Relaxed surfaces of TeBi2O6 (Cmce)

Miller indices refer to the conventional cell with roughly a = 5.3 Å, b = 16.6 Å, c = 5.3 Å. A slab's termination, or an adsorbate's site, needn't be the most stable one. Unless it was free, the lattice is the bulk crystal's, which may come from another functional.

A (131) slab (12 Bi, 36 O and 6 Te atoms), relaxed in r2SCAN with the first 18 atoms held:
54
Lattice="7.6176 0 0 -1.9041 10.1014 0 0 0 23.3579" pbc="T T F"
O 3.809 1.46 10.371
O 1.609 8.765 10.404
O 1.905 5.566 10.878
O 5.713 5.613 10.91
O 6.009 8.43 10.892
O 3.809 9.718 11.416
Bi -0.05 6.677 11.58
Te 0 0 11.679
Te 3.809 0 11.679
Bi 1.855 3.48 11.696
Bi 3.859 6.621 11.662
Bi 5.763 3.424 11.778
O 1.904 0.383 11.942
O 0 4.489 12.448
O -0.296 1.671 12.466
O 3.809 4.536 12.48
O 4.105 1.337 12.954
O 1.905 8.641 12.987
O 7.283 0.766 7.341
O 0.223 3.668 7.288
O 4.165 0.499 7.632
O 1.883 7.701 7.609
O 5.846 7.905 7.765
O 1.969 1.652 8.381
Te 0.064 2.271 8.434
Bi 0.375 8.842 8.404
Bi 4.363 9.271 8.462
Te 3.853 2.045 8.573
Bi 1.934 5.745 8.568
Bi 5.7 5.862 8.585
O 3.542 3.846 8.748
O 5.71 2.513 8.788
O 3.848 6.667 9.324
O 0.005 6.728 9.354
O -0.073 0.618 9.822
O 0.238 3.341 9.982
O 5.475 6.761 13.376
O 5.786 9.484 13.536
O 1.866 3.435 14.034
O 5.709 3.374 14.004
O 2.171 6.256 14.61
O 0.003 7.589 14.57
Bi 0.013 4.239 14.773
Bi 3.78 4.357 14.79
Te 1.861 8.056 14.785
Bi 1.35 0.831 14.896
Te 5.649 7.83 14.924
Bi 5.338 1.26 14.954
O 3.744 8.45 14.977
O -0.133 2.196 15.593
O 3.831 2.4 15.749
O 1.548 9.603 15.726
O -1.57 9.335 16.017
O 5.491 6.434 16.07

A (131) slab with H added as an adsorbate (12 Bi, 1 H, 36 O and 6 Te atoms), relaxed in r2SCAN with the first 34 atoms held:
55
Lattice="7.6176 0 0 -1.9041 10.1014 0 0 0 23.3579" pbc="T T F"
O 0.223 3.668 6.038
O 7.283 0.766 6.091
O 4.165 0.499 6.382
O 1.883 7.701 6.359
O 5.846 7.905 6.515
O 1.969 1.652 7.131
Te 0.064 2.271 7.184
Bi 0.375 8.842 7.154
Bi 4.363 9.271 7.212
Te 3.853 2.045 7.323
Bi 1.934 5.745 7.318
Bi 5.7 5.862 7.335
O 5.71 2.513 7.538
O 3.542 3.846 7.498
O 0.005 6.728 8.104
O 3.848 6.667 8.074
O -0.073 0.618 8.572
O 0.238 3.341 8.732
O 3.809 1.46 9.121
O 1.609 8.765 9.154
O 1.905 5.566 9.628
O 6.009 8.43 9.642
O 5.713 5.613 9.66
O 3.809 9.718 10.166
Bi -0.05 6.677 10.33
Te 0 0 10.429
Te 3.809 0 10.429
Bi 1.855 3.48 10.446
Bi 3.859 6.621 10.412
Bi 5.763 3.424 10.528
O 1.904 0.383 10.692
O -0.296 1.671 11.216
O 0 4.489 11.198
O 3.809 4.536 11.23
O 4.18 1.345 11.692
O 1.903 8.616 11.7
O 5.712 9.446 12.232
O 5.31 6.621 12.43
O 1.845 3.485 12.735
O 5.682 3.428 12.783
O 2.211 6.267 12.805
O -0.073 7.572 13.219
Bi 3.709 4.477 13.436
Bi -0.032 4.31 13.51
Bi 1.527 1.144 13.639
Te 1.859 8.008 13.553
Te 5.683 8.036 13.622
Bi 5.196 1.224 13.714
O 3.801 8.502 13.851
O 1.571 9.847 14.153
O 3.59 2.379 14.365
O 0.021 2.398 14.472
O -1.431 9.444 14.752
O 5.615 6.739 15.089
H 5.738 7.242 15.904

A (131) slab (12 Bi, 36 O and 6 Te atoms), relaxed in r2SCAN with the first 34 atoms held:
54
Lattice="7.6176 0 0 -1.9041 10.1014 0 0 0 23.3579" pbc="T T F"
O 0.223 3.668 6.038
O 7.283 0.766 6.091
O 4.165 0.499 6.382
O 1.883 7.701 6.359
O 5.846 7.905 6.515
O 1.969 1.652 7.131
Te 0.064 2.271 7.184
Bi 0.375 8.842 7.154
Bi 4.363 9.271 7.212
Te 3.853 2.045 7.323
Bi 1.934 5.745 7.318
Bi 5.7 5.862 7.335
O 5.71 2.513 7.538
O 3.542 3.846 7.498
O 0.005 6.728 8.104
O 3.848 6.667 8.074
O -0.073 0.618 8.572
O 0.238 3.341 8.732
O 3.809 1.46 9.121
O 1.609 8.765 9.154
O 1.905 5.566 9.628
O 6.009 8.43 9.642
O 5.713 5.613 9.66
O 3.809 9.718 10.166
Bi -0.05 6.677 10.33
Te 0 0 10.429
Te 3.809 0 10.429
Bi 1.855 3.48 10.446
Bi 3.859 6.621 10.412
Bi 5.763 3.424 10.528
O 1.904 0.383 10.692
O -0.296 1.671 11.216
O 0 4.489 11.198
O 3.809 4.536 11.23
O 4.161 1.272 11.738
O 1.756 8.557 11.663
O 5.516 6.753 12.107
O -1.78 9.473 12.279
O 1.862 3.421 12.78
O 5.709 3.367 12.761
O 2.185 6.241 13.312
O -0.007 7.515 13.438
Bi 0.016 4.243 13.517
Bi 3.781 4.35 13.543
Te 1.845 8.036 13.485
O 3.728 8.479 13.537
Bi 1.358 0.842 13.66
Bi 5.351 1.248 13.743
Te 5.63 7.837 13.652
O -0.121 2.21 14.359
O 1.559 9.587 14.431
O 3.819 2.386 14.501
O 5.352 6.467 14.807
O -1.619 9.346 14.754

A (131) slab (12 Bi, 36 O and 6 Te atoms), relaxed in HSE06+D4 with the first 34 atoms held:
54
Lattice="7.6176 0 0 -1.9041 10.1014 0 0 0 23.3579" pbc="T T F"
O 0.223 3.668 6.038
O 7.283 0.766 6.091
O 4.165 0.499 6.382
O 1.883 7.701 6.359
O 5.846 7.905 6.515
O 1.969 1.652 7.131
Te 0.064 2.271 7.184
Bi 0.375 8.842 7.154
Bi 4.363 9.271 7.212
Te 3.853 2.045 7.323
Bi 1.934 5.745 7.318
Bi 5.7 5.862 7.335
O 5.71 2.513 7.538
O 3.542 3.846 7.498
O 0.005 6.728 8.104
O 3.848 6.667 8.074
O -0.073 0.618 8.572
O 0.238 3.341 8.732
O 3.809 1.46 9.121
O 1.609 8.765 9.154
O 1.905 5.566 9.628
O 6.009 8.43 9.642
O 5.713 5.613 9.66
O 3.809 9.718 10.166
Bi -0.05 6.677 10.33
Te 0 0 10.429
Te 3.809 0 10.429
Bi 1.855 3.48 10.446
Bi 3.859 6.621 10.412
Bi 5.763 3.424 10.528
O 1.904 0.383 10.692
O -0.296 1.671 11.216
O 0 4.489 11.198
O 3.809 4.536 11.23
O 1.783 8.569 11.645
O 4.157 1.266 11.722
O 5.521 6.782 12.06
O 5.817 9.481 12.257
O 5.705 3.371 12.733
O 1.865 3.435 12.754
O -0.01 7.59 13.343
O 2.151 6.254 13.352
Bi 0.017 4.225 13.479
Bi 3.774 4.346 13.51
Te 1.849 8.045 13.451
O 3.736 8.438 13.488
Bi 1.326 0.817 13.617
Te 5.635 7.839 13.603
Bi 5.34 1.259 13.696
O -0.124 2.193 14.291
O 1.581 9.567 14.413
O 3.842 2.404 14.459
O 5.405 6.459 14.741
O -1.623 9.335 14.705

A (131) slab with H added as an adsorbate (12 Bi, 1 H, 36 O and 6 Te atoms, net moment 1 μB), relaxed in HSE06+D4 with the first 34 atoms held:
55
Lattice="7.6176 0 0 -1.9041 10.1014 0 0 0 23.3579" pbc="T T F"
O 0.223 3.668 6.038
O 7.283 0.766 6.091
O 4.165 0.499 6.382
O 1.883 7.701 6.359
O 5.846 7.905 6.515
O 1.969 1.652 7.131
Te 0.064 2.271 7.184
Bi 0.375 8.842 7.154
Bi 4.363 9.271 7.212
Te 3.853 2.045 7.323
Bi 1.934 5.745 7.318
Bi 5.7 5.862 7.335
O 5.71 2.513 7.538
O 3.542 3.846 7.498
O 0.005 6.728 8.104
O 3.848 6.667 8.074
O -0.073 0.618 8.572
O 0.238 3.341 8.732
O 3.809 1.46 9.121
O 1.609 8.765 9.154
O 1.905 5.566 9.628
O 6.009 8.43 9.642
O 5.713 5.613 9.66
O 3.809 9.718 10.166
Bi -0.05 6.677 10.33
Te 0 0 10.429
Te 3.809 0 10.429
Bi 1.855 3.48 10.446
Bi 3.859 6.621 10.412
Bi 5.763 3.424 10.528
O 1.904 0.383 10.692
O -0.296 1.671 11.216
O 0 4.489 11.198
O 3.809 4.536 11.23
O 4.181 1.334 11.676
O 1.901 8.636 11.681
O 5.731 9.463 12.218
O 5.36 6.656 12.356
O 1.844 3.489 12.708
O 2.219 6.293 12.746
O 5.677 3.438 12.758
O -0.052 7.611 13.198
Bi 3.707 4.43 13.41
Bi -0.034 4.291 13.468
Te 1.875 8.002 13.507
Bi 1.481 1.111 13.588
Te 5.696 8.036 13.568
Bi 5.166 1.196 13.673
O 3.816 8.479 13.762
O 1.598 9.817 14.113
O 3.594 2.37 14.312
O 0.021 2.381 14.399
O -1.445 9.44 14.704
O 5.622 6.737 15.014
H 5.737 7.225 15.836
